Relaxed structures from a DFT study of these cases:
- solid Ir(C15H27Si)(C6H10) (C15H27Si has SMILES Cc1c(C)c([Si](C)(C)C(C)(C)C)[c-](C)c1C, C6H10 has SMILES C=C(C)C(=C)C); molecular crystal, 2 formula units per primitive cell, hypothetical packing copied from the Rh analogue
- gaseous Ir(C15H27Si)(C6H10) (C15H27Si has SMILES Cc1c(C)c([Si](C)(C)C(C)(C)C)[c-](C)c1C, C6H10 has SMILES C=C(C)C(=C)C); 2 formula units per primitive cell, hypothetical packing copied from the Rh analogue

They can include metastable forms, forms that only their symmetry keeps from distorting, and reference structures, such as a clean host or a free molecule. Many lattices were held, and may come from another functional.

The crystal (Ir(C15H27Si)(C6H10)), relaxed in rev-vdW-DF2 with the lattice free:
{"group": "P-1", "cell": {"a": 8.803, "b": 9.638, "c": 12.821, "alpha": 80.2, "beta": 81.13, "gamma": 83.12}, "sites": [["C", "2i", 0.0314, 0.7853, 0.6793], ["C", "2i", 0.0357, 0.279, 0.4033], ["C", "2i", 0.0701, 0.4604, 0.1405], ["C", "2i", 0.0895, 0.3345, 0.6736], ["C", "2i", 0.0921, 0.11, 0.2707], ["C", "2i", 0.165, 0.7238, 0.8939], ["C", "2i", 0.1696, 0.8646, 0.6216], ["C", "2i", 0.2378, 0.3937, 0.6786], ["C", "2i", 0.2556, 0.5185, 0.7253], ["C", "2i", 0.2681, 0.1681, 0.918], ["C", "2i", 0.2897, 0.8199, 0.1272], ["C", "2i", 0.3303, 0.5941, 0.3922], ["C", "2i", 0.3869, 0.3397, 0.6293], ["C", "2i", 0.4179, 0.2185, 0.5676], ["C", "2i", 0.422, 0.5335, 0.7071], ["C", "2i", 0.4285, 0.1184, 0.8864], ["C", "2i", 0.4605, 0.7931, 0.0937], ["C", "2i", 0.4713, 0.3311, 0.9529], ["C", "2i", 0.4741, 0.9947, 0.8274], ["C", "2i", 0.4995, 0.5742, 0.3531], ["C", "2i", 0.4997, 0.6463, 0.7401], ["H", "2i", 0.0082, 0.3401, 0.7471], ["H", "2i", 0.0269, 0.5618, 0.0959], ["H", "2i", 0.0325, 0.3927, 0.606], ["H", "2i", 0.047, 0.0571, 0.2136], ["H", "2i", 0.0502, 0.6455, 0.5585], ["H", "2i", 0.0633, 0.7707, 0.9423], ["H", "2i", 0.0719, 0.1948, 0.4674], ["H", "2i", 0.1101, 0.2228, 0.6623], ["H", "2i", 0.1324, 0.9486, 0.5576], ["H", "2i", 0.1332, 0.0262, 0.3336], ["H", "2i", 0.1383, 0.3346, 0.3676], ["H", "2i", 0.1405, 0.3992, 0.0818], ["H", "2i", 0.147, 0.4828, 0.1944], ["H", "2i", 0.1813, 0.1163, 0.8894], ["H", "2i", 0.1939, 0.1622, 0.2278], ["H", "2i", 0.221, 0.9161, 0.6765], ["H", "2i", 0.2276, 0.644, 0.9481], ["H", "2i", 0.2311, 0.1955, 0.9983], ["H", "2i", 0.2337, 0.7221, 0.1332], ["H", "2i", 0.2374, 0.8999, 0.0671], ["H", "2i", 0.2405, 0.8083, 0.861], ["H", "2i", 0.2611, 0.793, 0.584], ["H", "2i", 0.2615, 0.5519, 0.3422], ["H", "2i", 0.262, 0.8586, 0.2045], ["H", "2i", 0.2896, 0.707, 0.3912], ["H", "2i", 0.304, 0.54, 0.4752], ["H", "2i", 0.3339, 0.1398, 0.596], ["H", "2i", 0.3749, 0.3822, 0.264], ["H", "2i", 0.3793, 0.9791, 0.7849], ["H", "2i", 0.384, 0.3217, 0.0241], ["H", "2i", 0.4104, 0.2554, 0.4819], ["H", "2i", 0.4222, 0.9909, 0.2319], ["H", "2i", 0.4493, 0.5893, 0.0474], ["H", "2i", 0.4558, 0.6625, 0.8225], ["H", "2i", 0.4659, 0.8363, 0.4262], ["H", "2i", 0.4818, 0.7489, 0.6878], ["H", "2i", 0.4976, 0.8966, 0.8833], ["Ir", "2i", 0.3814, 0.3292, 0.8074], ["Si", "2i", 0.0983, 0.639, 0.7892]]}

A free molecule (21 C, 37 H, 1 Ir and 1 Si atoms), relaxed in rev-vdW-DF2:
60
pbc="F F F"
H -2.114 -3.603 1.192
H -2.876 -2.167 0.454
H -3.716 -3.061 1.745
H -3.998 -0.944 3.057
H -2.606 0.082 3.474
H -3.162 -0.023 1.782
H -2.915 -2.949 4.132
H -1.491 -1.981 4.58
H -1.29 -3.487 3.647
H 2.06 4.014 -1.2
H 3.626 3.771 -2.002
H 2.124 3.304 -2.833
H 4.016 0.85 -3.812
H 2.365 1.498 -3.952
H 2.63 -0.261 -3.849
H -0.836 2.983 -2.87
H -0.859 3.679 -1.238
H -2.352 3.023 -1.943
H -1.946 -0.021 -3.829
H -0.283 -0.64 -3.913
H -0.585 1.104 -4.033
H -0.762 3.222 0.859
H -0.359 1.994 2.072
H -2.047 2.216 1.561
H -1.39 -2.716 -1.494
H 0.274 -2.751 -0.868
H -0.028 -2.28 -2.549
H 0.311 -3.539 1.123
H 1.109 -3.036 2.626
H 1.679 -2.392 1.067
H 1.307 0.397 2.795
H 0.813 -0.814 4.002
H -0.238 0.578 3.673
H 2.26 2.65 0.787
H 3.308 1.152 0.762
H 2.8 -1.397 -1.72
H 3.533 -0.536 -0.283
C -2.725 -2.709 1.402
C -3.006 -0.602 2.708
C -1.928 -2.598 3.778
C 2.623 3.332 -1.854
C 2.972 0.716 -3.474
C -1.261 2.868 -1.862
C -0.903 0.181 -3.526
C -1.001 2.207 1.21
C -0.413 -2.202 -1.522
C 0.78 -2.685 1.634
C 0.442 -0.149 3.205
C -2.083 -1.807 2.468
C 2.593 1.776 0.216
C 2.89 -0.455 -1.167
C 2.734 1.975 -1.216
C 2.897 0.752 -1.974
C -0.951 1.521 -1.288
C -0.789 0.308 -2.04
C -0.816 1.202 0.112
C -0.553 -0.768 -1.108
C -0.596 -0.24 0.26
Si -0.366 -1.201 1.859
Ir 1.096 0.657 -0.825

A free molecule (21 C, 37 H, 1 Ir and 1 Si atoms), relaxed in rev-vdW-DF2:
60
pbc="F F F"
H -3.753 0.389 -0.662
H -2.395 -0.742 -0.376
H -3.642 -1.121 -1.596
H -1.927 -1.451 -3.354
H -0.737 -0.191 -3.754
H -0.607 -1.086 -2.209
H -3.787 0.228 -3.737
H -2.615 1.517 -4.093
H -3.85 1.755 -2.827
H 1.637 -2.477 3.567
H -0.088 -2.167 3.887
H 0.482 -3.828 3.623
H 2.872 -4.288 1.173
H 3.116 -2.761 2.052
H 3.414 -2.841 0.296
H 2.232 0.29 3.706
H 0.512 0.627 3.996
H 1.654 1.97 3.777
H 4.142 1.492 1.227
H 4.061 -0.055 0.358
H 3.787 -0.009 2.112
H -1.414 0.926 3.012
H -2.271 1.062 1.466
H -1.544 2.507 2.211
H 2.568 1.717 -2.004
H 1.54 0.329 -2.44
H 3.069 0.064 -1.583
H -3.04 2.676 -0.011
H -2.791 3.637 -1.485
H -1.683 3.82 -0.109
H 0.526 3.396 -2.374
H -0.905 3.274 -3.418
H 0.354 2.023 -3.491
H -1.68 -1.864 2.089
H -1.448 -2.751 0.508
H 1.638 -2.502 -1.312
H -0.069 -3.016 -0.905
C -3.045 -0.303 -1.15
C -1.313 -0.636 -2.925
C -3.165 1.018 -3.278
C 0.614 -2.779 3.302
C 2.756 -3.191 1.106
C 1.397 0.953 3.431
C 3.603 0.529 1.169
C -1.404 1.427 2.033
C 2.2 0.734 -1.662
C -2.273 3.087 -0.682
C -0.197 2.688 -2.811
C -2.216 0.399 -2.237
C -0.968 -2.214 1.333
C 0.861 -2.565 -0.541
C 0.325 -2.642 1.833
C 1.327 -2.834 0.806
C 1.146 0.937 1.956
C 2.142 0.746 0.936
C -0.122 1.156 1.305
C 1.489 0.846 -0.347
C 0.073 1.162 -0.147
Si -1.145 1.778 -1.45
Ir 0.554 -0.844 0.699
